Relaxed structures from a DFT study of gaseous SnF(NH2)3; name: triamidofluorotin

They can include metastable forms and fragments. An ion may have rearranged or come apart. Learned potentials proposed many of the starting structures.

The neutral form of SnF(NH2)3 (1 F, 6 H, 3 N and 1 Sn atoms, singlet), relaxed in ωB97X-D3(BJ):
11
pbc="F F F"
Sn 0.069 -0.026 0.221
F 0.638 -0.249 2.061
N -1.845 -0.585 0.094
H -1.976 -1.491 -0.335
H -2.351 -0.56 0.969
N 0.286 1.901 -0.256
H 0.938 2.408 0.328
H -0.586 2.411 -0.292
N 1.226 -1.184 -0.923
H 1.667 -1.952 -0.434
H 1.934 -0.672 -1.433

The cation of SnF(NH2)3 (1 F, 6 H, 3 N and 1 Sn atoms, charge +1, doublet), relaxed in ωB97X-D3(BJ):
11
pbc="F F F"
Sn 0.067 -0.371 0.317
F 0.817 -0.182 2.044
N -1.884 -0.459 0.261
H -2.357 -0.409 1.155
H -2.307 -1.166 -0.325
N 0.344 1.81 0.056
H 0.772 2.398 0.776
H 0.079 2.361 -0.764
N 1.287 -1.02 -1.064
H 0.949 -1.739 -1.691
H 2.232 -1.225 -0.765

The anion of SnF(NH2)3 (1 F, 6 H, 3 N and 1 Sn atoms, charge -1, doublet), relaxed in ωB97X-D3(BJ):
11
pbc="F F F"
Sn 0.459 -0.356 0.433
F 0.724 -0.034 2.473
N -1.597 -0.453 0.692
H -2.027 -1.085 0.026
H -1.827 -0.77 1.627
N 0.968 1.614 0.039
H 0.887 2.134 0.907
H 0.287 2.007 -0.605
N 0.393 -0.825 -1.683
H 0.508 -1.827 -1.815
H 1.225 -0.405 -2.095
